Relaxed crystal structures

ZnPdF6 (R-3), relaxed in r2SCAN0:
{"group": "R-3", "cell": {"a": 4.949, "c": 13.579}, "sites": [["Zn", "3a", 0, 0, 0], ["Pd", "3b", 0, 0, 0.5], ["F", "18f", 0.0129, 0.3668, 0.2477]]}

BaZn6Pd7F42 (R-3), relaxed in r2SCAN0:
{"group": "R-3", "cell": {"a": 13.22, "c": 13.877}, "sites": [["Ba", "3a", 0, 0, 0], ["Zn", "18f", 0.1475, 0.4291, 0.9992], ["Pd", "3b", 0, 0, 0.5], ["Pd", "18f", 0.2481, 0.0434, 0.8236], ["F", "18f", 0.1121, 0.9434, 0.8899], ["F", "18f", 0.3999, 0.8316, 0.9177], ["F", "18f", 0.6598, 0.6768, 0.902], ["F", "18f", 0.9474, 0.5304, 0.9153], ["F", "18f", 0.2543, 0.3845, 0.9326], ["F", "18f", 0.5344, 0.2517, 0.9141], ["F", "18f", 0.8347, 0.1228, 0.9153]]}

RbZn7Pd7TaF48 (R3), relaxed in r2SCAN0:
{"group": "R3", "cell": {"a": 10.059, "c": 27.693}, "sites": [["Rb", "3a", 0, 0, -0.0064], ["Zn", "3a", 0, 0, 0.499], ["Zn", "9b", 0.5093, 0.0135, 0.0027], ["Zn", "9b", 0.4928, -0.0132, 0.4975], ["Ta", "3a", 0, 0, 0.2498], ["Pd", "3a", 0, 0, 0.7502], ["Pd", "9b", 0.3515, 0.1668, 0.9126], ["Pd", "9b", 0.6548, 0.8311, 0.0864], ["F", "9b", 0.2101, 0.9964, 0.9466], ["F", "9b", 0.8082, -0.0057, 0.0534], ["F", "9b", 0.6556, 0.5023, 0.9528], ["F", "9b", 0.3369, 0.4838, 0.0446], ["F", "9b", 0.6892, 0.0424, 0.9582], ["F", "9b", 0.3187, 0.9661, 0.0421], ["F", "9b", 0.1657, 0.5382, 0.9565], ["F", "9b", 0.8202, 0.4832, 0.0438], ["F", "9b", 0.1601, 0.0017, 0.4558], ["F", "9b", 0.8378, 0.9989, 0.5419], ["F", "9b", 0.678, 0.533, 0.4589], ["F", "9b", 0.316, 0.4684, 0.5422], ["F", "9b", 0.6825, 0.0177, 0.4631], ["F", "9b", 0.3167, 0.9875, 0.5349], ["F", "9b", 0.1788, 0.5167, 0.4565], ["F", "9b", 0.8342, 0.4675, 0.5438]]}

BaZn7Pd8F48 (R-3), relaxed in r2SCAN0:
{"group": "R-3", "cell": {"a": 10.003, "c": 27.699}, "sites": [["Ba", "3a", 0, 0, 0], ["Zn", "3b", 0, 0, 0.5], ["Zn", "9e", 0.5, 0, 0], ["Zn", "9d", 0.5, 0, 0.5], ["Pd", "6c", 0, 0, 0.25], ["Pd", "18f", 0.3487, 0.1677, 0.9128], ["F", "18f", 0.1973, -0.0018, 0.9462], ["F", "18f", 0.6588, 0.5075, 0.9536], ["F", "18f", 0.691, 0.0379, 0.959], ["F", "18f", 0.1703, 0.5258, 0.9565], ["F", "18f", 0.1608, 0.001, 0.4565], ["F", "18f", 0.6817, 0.5302, 0.458], ["F", "18f", 0.686, 0.0139, 0.4648], ["F", "18f", 0.1695, 0.5246, 0.4562]]}

PbZn6Pd7F42 (R-3), relaxed in r2SCAN0:
{"group": "R-3", "cell": {"a": 13.24, "c": 13.773}, "sites": [["Pb", "3a", 0, 0, 0], ["Zn", "18f", 0.1469, 0.4299, 0.9987], ["Pd", "3b", 0, 0, 0.5], ["Pd", "18f", 0.2472, 0.0452, 0.8265], ["F", "18f", 0.113, 0.9511, 0.8987], ["F", "18f", 0.3976, 0.8301, 0.9156], ["F", "18f", 0.6629, 0.676, 0.9051], ["F", "18f", 0.9505, 0.5319, 0.916], ["F", "18f", 0.2519, 0.3871, 0.9266], ["F", "18f", 0.5345, 0.252, 0.9145], ["F", "18f", 0.8289, 0.1208, 0.915]]}

BaZn7Pd8F48 (P-1), relaxed in r2SCAN0:
{"group": "P-1", "cell": {"a": 8.943, "b": 8.986, "c": 10.857, "alpha": 84.78, "beta": 69.47, "gamma": 95.92}, "sites": [["Ba", "1a", 0, 0, 0], ["Zn", "1b", 0, 0, 0.5], ["Zn", "2i", 0.4986, 0.2428, 0.1262], ["Zn", "2i", -0.0025, 0.4999, 0.2516], ["Zn", "2i", 0.5108, 0.7493, 0.3703], ["Pd", "2i", 0.2613, 0.8617, 0.673], ["Pd", "2i", 0.743, 0.1357, 0.7977], ["Pd", "2i", 0.7323, 0.6052, 0.0657], ["Pd", "2i", 0.2491, 0.3742, 0.4371], ["F", "2i", 0.1412, 0.8223, 0.8538], ["F", "2i", 0.9432, 0.1191, 0.8089], ["F", "2i", 0.7573, 0.8139, 0.0554], ["F", "2i", 0.6413, 0.1285, 0.9857], ["F", "2i", 0.1394, 0.3843, 0.1177], ["F", "2i", 0.6139, 0.6002, 0.2487], ["F", "2i", 0.15, 0.8654, 0.3856], ["F", "2i", 0.6138, 0.1122, 0.5115], ["F", "2i", 0.1293, 0.3711, 0.6201], ["F", "2i", 0.6331, 0.6266, 0.7456], ["F", "2i", 0.4486, 0.3684, 0.9812], ["F", "2i", 0.9198, 0.5932, 0.1106], ["F", "2i", 0.4568, 0.8446, 0.2218], ["F", "2i", 0.9289, 0.1057, 0.3605], ["F", "2i", 0.431, 0.3446, 0.483], ["F", "2i", 0.9352, 0.598, 0.6047], ["F", "2i", 0.4461, 0.8367, 0.7151], ["F", "2i", 0.311, 0.0785, 0.1814], ["F", "2i", 0.7903, 0.3477, 0.3269], ["F", "2i", 0.311, 0.5852, 0.4196], ["F", "2i", 0.8115, 0.838, 0.544], ["F", "2i", 0.3006, 0.0724, 0.6835], ["F", "2i", 0.8007, 0.3463, 0.784], ["F", "2i", 0.303, 0.6076, 0.923]]}

KZn7Pd7AuF48 (R3), relaxed in r2SCAN0:
{"group": "R3", "cell": {"a": 9.981, "c": 27.579}, "sites": [["K", "3a", 0, 0, 0.9997], ["Zn", "3a", 0, 0, 0.4998], ["Zn", "9b", 0.5068, 0.0087, 0.0021], ["Zn", "9b", 0.4933, 0.9911, 0.4978], ["Au", "3a", 0, 0, 0.2499], ["Pd", "3a", 0, 0, 0.7499], ["Pd", "9b", 0.3458, 0.1685, 0.9137], ["Pd", "9b", 0.6545, 0.8311, 0.0861], ["F", "9b", 0.196, 0.0045, 0.9486], ["F", "9b", 0.8053, 0.9952, 0.0517], ["F", "9b", 0.6612, 0.5098, 0.9545], ["F", "9b", 0.3377, 0.4893, 0.045], ["F", "9b", 0.6802, 0.0318, 0.9576], ["F", "9b", 0.3186, 0.9672, 0.0416], ["F", "9b", 0.1741, 0.5205, 0.9565], ["F", "9b", 0.8223, 0.4839, 0.0433], ["F", "9b", 0.1623, 0.0012, 0.4568], ["F", "9b", 0.8374, 0.9981, 0.5428], ["F", "9b", 0.678, 0.5291, 0.4584], ["F", "9b", 0.3221, 0.4712, 0.5419], ["F", "9b", 0.6819, 0.0167, 0.463], ["F", "9b", 0.3203, 0.9856, 0.5375], ["F", "9b", 0.1769, 0.5156, 0.4562], ["F", "9b", 0.8265, 0.48, 0.5435]]}

SrZn6Pd7F42 (R-3), relaxed in r2SCAN0:
{"group": "R-3", "cell": {"a": 13.212, "c": 13.771}, "sites": [["Sr", "3a", 0, 0, 0], ["Zn", "18f", 0.1465, 0.4295, 0.9989], ["Pd", "3b", 0, 0, 0.5], ["Pd", "18f", 0.2464, 0.0453, 0.8268], ["F", "18f", 0.1121, 0.9516, 0.8989], ["F", "18f", 0.3969, 0.8293, 0.9156], ["F", "18f", 0.6635, 0.6762, 0.9054], ["F", "18f", 0.9511, 0.532, 0.9158], ["F", "18f", 0.2517, 0.3872, 0.9262], ["F", "18f", 0.5341, 0.2518, 0.9144], ["F", "18f", 0.8287, 0.1196, 0.9153]]}

KZn7Pd7NbF48 (P1), relaxed in r2SCAN0:
{"group": "P1", "cell": {"a": 8.927, "b": 8.953, "c": 10.894, "alpha": 85.18, "beta": 69.56, "gamma": 96.16}, "sites": [["K", "1a", -0.0225, -0.0012, 0.0217], ["Zn", "1a", 0.5007, 0.2475, 0.1254], ["Zn", "1a", 0.0038, 0.5005, 0.2501], ["Zn", "1a", 0.5182, 0.7489, 0.361], ["Zn", "1a", -0.0101, 0.007, 0.4899], ["Zn", "1a", 0.4991, 0.2707, 0.6249], ["Zn", "1a", -0.0055, 0.4824, 0.7535], ["Zn", "1a", 0.5158, 0.7523, 0.88], ["Nb", "1a", 0.2522, 0.8749, 0.6796], ["Pd", "1a", 0.7325, 0.129, 0.3344], ["Pd", "1a", 0.7316, 0.123, 0.8052], ["Pd", "1a", 0.2679, 0.8726, 0.191], ["Pd", "1a", 0.7568, 0.6039, 0.0596], ["Pd", "1a", 0.2561, 0.3946, 0.9368], ["Pd", "1a", 0.2496, 0.3749, 0.439], ["Pd", "1a", 0.754, 0.6332, 0.5624], ["F", "1a", 0.7578, 0.0098, 0.943], ["F", "1a", 0.2347, 0.9678, 0.048], ["F", "1a", 0.1271, 0.0007, 0.7823], ["F", "1a", 0.8505, 0.9852, 0.2527], ["F", "1a", 0.9551, 0.7262, 0.0005], ["F", "1a", 0.062, 0.2689, 0.9899], ["F", "1a", 0.3098, 0.2941, 0.0727], ["F", "1a", 0.81, 0.5121, 0.1988], ["F", "1a", 0.3147, 0.775, 0.3347], ["F", "1a", 0.7786, 0.051, 0.4817], ["F", "1a", 0.2991, 0.282, 0.5801], ["F", "1a", 0.8106, 0.5392, 0.6992], ["F", "1a", 0.3131, 0.7901, 0.817], ["F", "1a", 0.7077, 0.7022, 0.9201], ["F", "1a", 0.1953, 0.4891, 0.8012], ["F", "1a", 0.6921, 0.238, 0.6658], ["F", "1a", 0.1898, 0.9573, 0.5409], ["F", "1a", 0.6995, 0.7254, 0.4241], ["F", "1a", 0.1952, 0.4674, 0.301], ["F", "1a", 0.6919, 0.2033, 0.1815], ["F", "1a", 0.609, 0.2416, 0.9283], ["F", "1a", 0.1508, 0.5221, 0.0584], ["F", "1a", 0.6595, 0.7448, 0.1744], ["F", "1a", 0.1392, -0.0027, 0.3056], ["F", "1a", 0.6098, 0.271, 0.4323], ["F", "1a", 0.129, 0.4975, 0.5603], ["F", "1a", 0.6354, 0.7583, 0.6811], ["F", "1a", 0.3971, 0.7523, 0.0735], ["F", "1a", 0.8551, 0.4679, 0.9443], ["F", "1a", 0.359, 0.2622, 0.8154], ["F", "1a", 0.8618, 1.0034, 0.6864], ["F", "1a", 0.3805, 0.7535, 0.5613], ["F", "1a", 0.8715, 0.5083, 0.4432], ["F", "1a", 0.3664, 0.2494, 0.3206], ["F", "1a", 0.4503, 0.0211, 0.1542], ["F", "1a", 0.9229, 0.2735, 0.2859], ["F", "1a", 0.4363, 0.5218, 0.3944], ["F", "1a", 0.9407, 0.78, 0.5142], ["F", "1a", 0.4296, 0.0328, 0.6346], ["F", "1a", 0.922, 0.2617, 0.7737], ["F", "1a", 0.4531, 0.5344, 0.8833], ["F", "1a", 0.5471, 0.9782, 0.8369], ["F", "1a", 0.0733, 0.7182, 0.726], ["F", "1a", 0.563, 0.4933, 0.6097], ["F", "1a", 0.0639, 0.227, 0.4851], ["F", "1a", 0.5498, 0.9775, 0.3773], ["F", "1a", 0.0808, 0.7269, 0.2288], ["F", "1a", 0.5567, 0.4695, 0.1165]]}

KZn7Pd7VF48 (P1), relaxed in r2SCAN0:
{"group": "P1", "cell": {"a": 8.899, "b": 8.929, "c": 10.861, "alpha": 85.17, "beta": 69.49, "gamma": 96.26}, "sites": [["K", "1a", -0.0132, -0.0004, 0.009], ["Zn", "1a", 0.5009, 0.2475, 0.1251], ["Zn", "1a", 0.004, 0.501, 0.2497], ["Zn", "1a", 0.5168, 0.7495, 0.3625], ["Zn", "1a", -0.0069, 0.0042, 0.4928], ["Zn", "1a", 0.4965, 0.2663, 0.6251], ["Zn", "1a", -0.0034, 0.4857, 0.753], ["Zn", "1a", 0.517, 0.7533, 0.8781], ["V", "1a", 0.2539, 0.8744, 0.6743], ["Pd", "1a", 0.7367, 0.1282, 0.3306], ["Pd", "1a", 0.7302, 0.1233, 0.805], ["Pd", "1a", 0.2683, 0.8725, 0.191], ["Pd", "1a", 0.7562, 0.6042, 0.0597], ["Pd", "1a", 0.2555, 0.3951, 0.9367], ["Pd", "1a", 0.2498, 0.3746, 0.4393], ["Pd", "1a", 0.7538, 0.6317, 0.5627], ["F", "1a", 0.7543, 0.0122, 0.9455], ["F", "1a", 0.2362, 0.9704, 0.0481], ["F", "1a", 0.1353, -0.009, 0.7699], ["F", "1a", 0.8568, 0.9886, 0.2426], ["F", "1a", 0.9562, 0.725, 0.0009], ["F", "1a", 0.0593, 0.2705, 0.9919], ["F", "1a", 0.3085, 0.2946, 0.0734], ["F", "1a", 0.8083, 0.5114, 0.1998], ["F", "1a", 0.3134, 0.7721, 0.3348], ["F", "1a", 0.7835, 0.0461, 0.4771], ["F", "1a", 0.2974, 0.2808, 0.5818], ["F", "1a", 0.8108, 0.539, 0.7005], ["F", "1a", 0.3075, 0.7968, 0.8042], ["F", "1a", 0.7091, 0.7041, 0.9192], ["F", "1a", 0.1959, 0.4899, 0.8002], ["F", "1a", 0.6916, 0.2349, 0.6631], ["F", "1a", 0.1979, 0.9501, 0.542], ["F", "1a", 0.6993, 0.7239, 0.424], ["F", "1a", 0.1966, 0.4673, 0.3004], ["F", "1a", 0.694, 0.2066, 0.1794], ["F", "1a", 0.6066, 0.2434, 0.9264], ["F", "1a", 0.1522, 0.5247, 0.0573], ["F", "1a", 0.6584, 0.745, 0.1746], ["F", "1a", 0.1414, -0.0027, 0.3073], ["F", "1a", 0.6108, 0.2663, 0.4332], ["F", "1a", 0.1287, 0.4983, 0.5599], ["F", "1a", 0.6355, 0.7586, 0.6804], ["F", "1a", 0.396, 0.7521, 0.0715], ["F", "1a", 0.8551, 0.4683, 0.9435], ["F", "1a", 0.356, 0.2596, 0.816], ["F", "1a", 0.8617, 1.0017, 0.688], ["F", "1a", 0.3758, 0.7609, 0.5651], ["F", "1a", 0.8714, 0.5059, 0.444], ["F", "1a", 0.3673, 0.2485, 0.3214], ["F", "1a", 0.4521, 0.0205, 0.1541], ["F", "1a", 0.9266, 0.2742, 0.2841], ["F", "1a", 0.437, 0.5219, 0.396], ["F", "1a", 0.9423, 0.7779, 0.5143], ["F", "1a", 0.4212, 0.0214, 0.6307], ["F", "1a", 0.9214, 0.2623, 0.7737], ["F", "1a", 0.4534, 0.5356, 0.8814], ["F", "1a", 0.5445, 0.9783, 0.836], ["F", "1a", 0.0861, 0.7272, 0.7191], ["F", "1a", 0.5622, 0.4909, 0.6103], ["F", "1a", 0.0638, 0.2255, 0.4857], ["F", "1a", 0.5535, 0.9764, 0.3725], ["F", "1a", 0.0794, 0.7276, 0.229], ["F", "1a", 0.5545, 0.4703, 0.1161]]}

KZn7Pd7TaF48 (P1), relaxed in r2SCAN0:
{"group": "P1", "cell": {"a": 8.912, "b": 8.965, "c": 10.892, "alpha": 85.17, "beta": 69.56, "gamma": 96.47}, "sites": [["K", "1a", 0.0209, 0.026, -0.0043], ["Zn", "1a", 0.4895, 0.2317, 0.126], ["Zn", "1a", 0.0077, 0.4972, 0.2542], ["Zn", "1a", 0.4964, 0.7498, 0.3881], ["Zn", "1a", -0.0002, 0.0018, 0.4967], ["Zn", "1a", 0.4921, 0.2558, 0.628], ["Zn", "1a", 0.009, 0.4978, 0.7379], ["Zn", "1a", 0.486, 0.7623, 0.8685], ["Pd", "1a", 0.2499, 0.8776, 0.6741], ["Pd", "1a", 0.7373, 0.1271, 0.3271], ["Pd", "1a", 0.7366, 0.1293, 0.8073], ["Pd", "1a", 0.268, 0.8648, 0.1939], ["Ta", "1a", 0.7494, 0.6193, 0.0589], ["Pd", "1a", 0.2525, 0.4045, 0.9372], ["Pd", "1a", 0.2545, 0.3733, 0.4336], ["Pd", "1a", 0.7506, 0.6287, 0.5619], ["F", "1a", 0.7726, 0.0237, 0.945], ["F", "1a", 0.2473, 0.9692, 0.0495], ["F", "1a", 0.127, 0.0139, 0.7621], ["F", "1a", 0.8494, 0.9901, 0.2283], ["F", "1a", 0.9435, 0.7485, 0.005], ["F", "1a", 0.0487, 0.2927, 0.9926], ["F", "1a", 0.3047, 0.2984, 0.0729], ["F", "1a", 0.8151, 0.5246, 0.1921], ["F", "1a", 0.305, 0.76, 0.3389], ["F", "1a", 0.7958, 0.0436, 0.4664], ["F", "1a", 0.2996, 0.2853, 0.5778], ["F", "1a", 0.8088, 0.5392, 0.6994], ["F", "1a", 0.2931, 0.8019, 0.8258], ["F", "1a", 0.6866, 0.7182, 0.9287], ["F", "1a", 0.1973, 0.5018, 0.8008], ["F", "1a", 0.6887, 0.235, 0.6689], ["F", "1a", 0.2037, 0.9551, 0.5269], ["F", "1a", 0.6971, 0.7172, 0.4213], ["F", "1a", 0.2045, 0.4633, 0.292], ["F", "1a", 0.6853, 0.2109, 0.1825], ["F", "1a", 0.613, 0.2472, 0.9317], ["F", "1a", 0.1509, 0.5345, 0.0579], ["F", "1a", 0.6353, 0.7389, 0.1858], ["F", "1a", 0.142, -0.0081, 0.3059], ["F", "1a", 0.6193, 0.2644, 0.4346], ["F", "1a", 0.1351, 0.5009, 0.548], ["F", "1a", 0.6333, 0.7557, 0.6786], ["F", "1a", 0.3937, 0.746, 0.0725], ["F", "1a", 0.8584, 0.4955, 0.9328], ["F", "1a", 0.3479, 0.2668, 0.8193], ["F", "1a", 0.8596, 0.0083, 0.6876], ["F", "1a", 0.3763, 0.7369, 0.5778], ["F", "1a", 0.871, 0.504, 0.4437], ["F", "1a", 0.3707, 0.2449, 0.3185], ["F", "1a", 0.4547, 0.008, 0.1595], ["F", "1a", 0.9275, 0.2753, 0.2744], ["F", "1a", 0.4431, 0.5193, 0.3874], ["F", "1a", 0.9372, 0.7768, 0.5125], ["F", "1a", 0.433, 0.029, 0.6328], ["F", "1a", 0.9259, 0.2745, 0.7701], ["F", "1a", 0.4544, 0.5386, 0.8841], ["F", "1a", 0.5502, 0.9842, 0.8445], ["F", "1a", 0.0634, 0.7269, 0.7215], ["F", "1a", 0.5618, 0.4836, 0.6103], ["F", "1a", 0.0667, 0.2271, 0.4799], ["F", "1a", 0.5523, 0.9764, 0.3763], ["F", "1a", 0.0762, 0.7247, 0.2289], ["F", "1a", 0.5671, 0.4622, 0.1101]]}

KZn7Pd7NbF48 (P1), relaxed in PBEsol:
{"group": "P1", "cell": {"a": 9.004, "b": 9.024, "c": 10.929, "alpha": 85.77, "beta": 69.93, "gamma": 96.51}, "sites": [["K", "1a", -0.0213, -0.0004, 0.0226], ["Zn", "1a", 0.4995, 0.2467, 0.1255], ["Zn", "1a", 0.0032, 0.4998, 0.2501], ["Zn", "1a", 0.5181, 0.7479, 0.3618], ["Zn", "1a", -0.0104, 0.0063, 0.4893], ["Zn", "1a", 0.4998, 0.2724, 0.624], ["Zn", "1a", -0.0053, 0.4827, 0.7536], ["Zn", "1a", 0.5176, 0.7525, 0.8809], ["Nb", "1a", 0.2528, 0.8755, 0.6799], ["Pd", "1a", 0.7316, 0.1287, 0.3345], ["Pd", "1a", 0.7313, 0.1233, 0.8052], ["Pd", "1a", 0.2685, 0.8713, 0.1915], ["Pd", "1a", 0.7565, 0.6025, 0.0607], ["Pd", "1a", 0.2566, 0.3956, 0.936], ["Pd", "1a", 0.249, 0.3744, 0.4388], ["Pd", "1a", 0.7549, 0.6337, 0.5625], ["F", "1a", 0.7597, 0.0105, 0.9435], ["F", "1a", 0.2344, 0.9652, 0.0471], ["F", "1a", 0.1283, 0.0005, 0.7844], ["F", "1a", 0.8486, 0.9825, 0.2526], ["F", "1a", 0.955, 0.7265, 0.0046], ["F", "1a", 0.0618, 0.2685, 0.9865], ["F", "1a", 0.3093, 0.2935, 0.0735], ["F", "1a", 0.8084, 0.5097, 0.2019], ["F", "1a", 0.3149, 0.7742, 0.3365], ["F", "1a", 0.7794, 0.0515, 0.4828], ["F", "1a", 0.2996, 0.2824, 0.5815], ["F", "1a", 0.8114, 0.5392, 0.7011], ["F", "1a", 0.3149, 0.7912, 0.8166], ["F", "1a", 0.7094, 0.7023, 0.9193], ["F", "1a", 0.1964, 0.4904, 0.7989], ["F", "1a", 0.6913, 0.2383, 0.6653], ["F", "1a", 0.1886, 0.9563, 0.5418], ["F", "1a", 0.7005, 0.7266, 0.4225], ["F", "1a", 0.1941, 0.4663, 0.2991], ["F", "1a", 0.6904, 0.203, 0.1802], ["F", "1a", 0.6082, 0.2432, 0.9295], ["F", "1a", 0.1498, 0.5235, 0.0595], ["F", "1a", 0.658, 0.7448, 0.1763], ["F", "1a", 0.1389, -0.0016, 0.306], ["F", "1a", 0.6099, 0.273, 0.4321], ["F", "1a", 0.1278, 0.4986, 0.5614], ["F", "1a", 0.6366, 0.7603, 0.6832], ["F", "1a", 0.3983, 0.7493, 0.0735], ["F", "1a", 0.8565, 0.4659, 0.9435], ["F", "1a", 0.3609, 0.262, 0.8134], ["F", "1a", 0.8621, 0.0023, 0.6852], ["F", "1a", 0.3811, 0.7546, 0.5609], ["F", "1a", 0.8719, 0.5066, 0.4422], ["F", "1a", 0.366, 0.2472, 0.3191], ["F", "1a", 0.452, 0.0215, 0.1544], ["F", "1a", 0.924, 0.2738, 0.2854], ["F", "1a", 0.4374, 0.5222, 0.3946], ["F", "1a", 0.9438, 0.7809, 0.514], ["F", "1a", 0.4293, 0.034, 0.6349], ["F", "1a", 0.9236, 0.2626, 0.7728], ["F", "1a", 0.4548, 0.5351, 0.8841], ["F", "1a", 0.5454, 0.9766, 0.8383], ["F", "1a", 0.0748, 0.7181, 0.7267], ["F", "1a", 0.5617, 0.4939, 0.6097], ["F", "1a", 0.0616, 0.2253, 0.485], ["F", "1a", 0.5478, 0.9761, 0.3773], ["F", "1a", 0.0795, 0.7247, 0.23], ["F", "1a", 0.5552, 0.4679, 0.1157]]}

PbZn6Pd7F42 (R-3), relaxed in PBEsol:
{"group": "R-3", "cell": {"a": 13.399, "c": 13.761}, "sites": [["Pb", "3a", 0, 0, 0], ["Zn", "18f", 0.1469, 0.4302, 0.9985], ["Pd", "3b", 0, 0, 0.5], ["Pd", "18f", 0.2472, 0.0456, 0.8271], ["F", "18f", 0.1129, 0.9526, 0.9017], ["F", "18f", 0.3963, 0.8292, 0.9158], ["F", "18f", 0.6624, 0.6752, 0.9066], ["F", "18f", 0.9504, 0.5316, 0.9171], ["F", "18f", 0.2505, 0.3872, 0.9264], ["F", "18f", 0.5339, 0.2515, 0.9158], ["F", "18f", 0.8266, 0.1201, 0.9157]]}

PbZn6Pd7F42 (P1), relaxed in r2SCAN0:
{"group": "P1", "cell": {"a": 8.896, "b": 8.908, "c": 8.889, "alpha": 95.9, "beta": 95.84, "gamma": 95.89}, "sites": [["Pd", "1a", 0, 0.003, 0.002], ["Zn", "1a", 0.1495, 0.2727, 0.5623], ["Zn", "1a", 0.8543, 0.7143, 0.4193], ["Zn", "1a", 0.5737, 0.1401, 0.2821], ["Zn", "1a", 0.4392, 0.8574, 0.7096], ["Zn", "1a", 0.2919, 0.564, 0.1472], ["Zn", "1a", 0.7114, 0.421, 0.8568], ["Pd", "1a", 0.5029, 0.4952, 0.4989], ["Pb", "1a", 0.0759, 0.6346, 0.7799], ["Pd", "1a", 0.9296, 0.361, 0.213], ["Pd", "1a", 0.7892, 0.0689, 0.634], ["Pd", "1a", 0.2195, 0.9217, 0.3591], ["Pd", "1a", 0.6396, 0.7818, 0.0677], ["Pd", "1a", 0.3634, 0.2112, 0.9261], ["F", "1a", 0.0141, 0.7681, 0.9581], ["F", "1a", 0.9834, 0.2383, 0.0459], ["F", "1a", 0.9519, 0.0128, 0.7616], ["F", "1a", 0.054, 0.9808, 0.2377], ["F", "1a", 0.7619, 0.9473, 0.0101], ["F", "1a", 0.2377, 0.047, 0.9811], ["F", "1a", 0.3061, 0.3398, 0.0886], ["F", "1a", 0.6951, 0.648, 0.9082], ["F", "1a", 0.0906, 0.2994, 0.3405], ["F", "1a", 0.9033, 0.6972, 0.6383], ["F", "1a", 0.3512, 0.0828, 0.3033], ["F", "1a", 0.6579, 0.9068, 0.6882], ["F", "1a", 0.5862, 0.9164, 0.2276], ["F", "1a", 0.4219, 0.0808, 0.7658], ["F", "1a", 0.2465, 0.5773, 0.9274], ["F", "1a", 0.7681, 0.4172, 0.0829], ["F", "1a", 0.924, 0.2281, 0.5811], ["F", "1a", 0.0841, 0.7633, 0.4136], ["F", "1a", 0.8764, 0.4908, 0.3769], ["F", "1a", 0.1334, 0.4913, 0.6072], ["F", "1a", 0.3845, 0.8663, 0.4854], ["F", "1a", 0.6265, 0.1236, 0.504], ["F", "1a", 0.4922, 0.3756, 0.8729], ["F", "1a", 0.5137, 0.6187, 0.127], ["F", "1a", 0.1717, 0.0544, 0.5232], ["F", "1a", 0.8396, 0.9382, 0.4698], ["F", "1a", 0.5258, 0.1626, 0.0602], ["F", "1a", 0.4778, 0.8299, 0.9333], ["F", "1a", 0.0653, 0.5218, 0.1642], ["F", "1a", 0.9288, 0.4624, 0.8348], ["F", "1a", 0.4494, 0.6298, 0.6589], ["F", "1a", 0.5556, 0.3622, 0.3374], ["F", "1a", 0.6643, 0.4447, 0.6326], ["F", "1a", 0.3397, 0.5453, 0.3665], ["F", "1a", 0.6322, 0.6574, 0.4428], ["F", "1a", 0.3734, 0.3315, 0.5522], ["F", "1a", 0.7371, 0.1985, 0.7988], ["F", "1a", 0.2664, 0.7885, 0.195], ["F", "1a", 0.8054, 0.736, 0.2003], ["F", "1a", 0.2006, 0.2591, 0.7909], ["F", "1a", 0.22, 0.8114, 0.7293], ["F", "1a", 0.796, 0.1963, 0.2595]]}
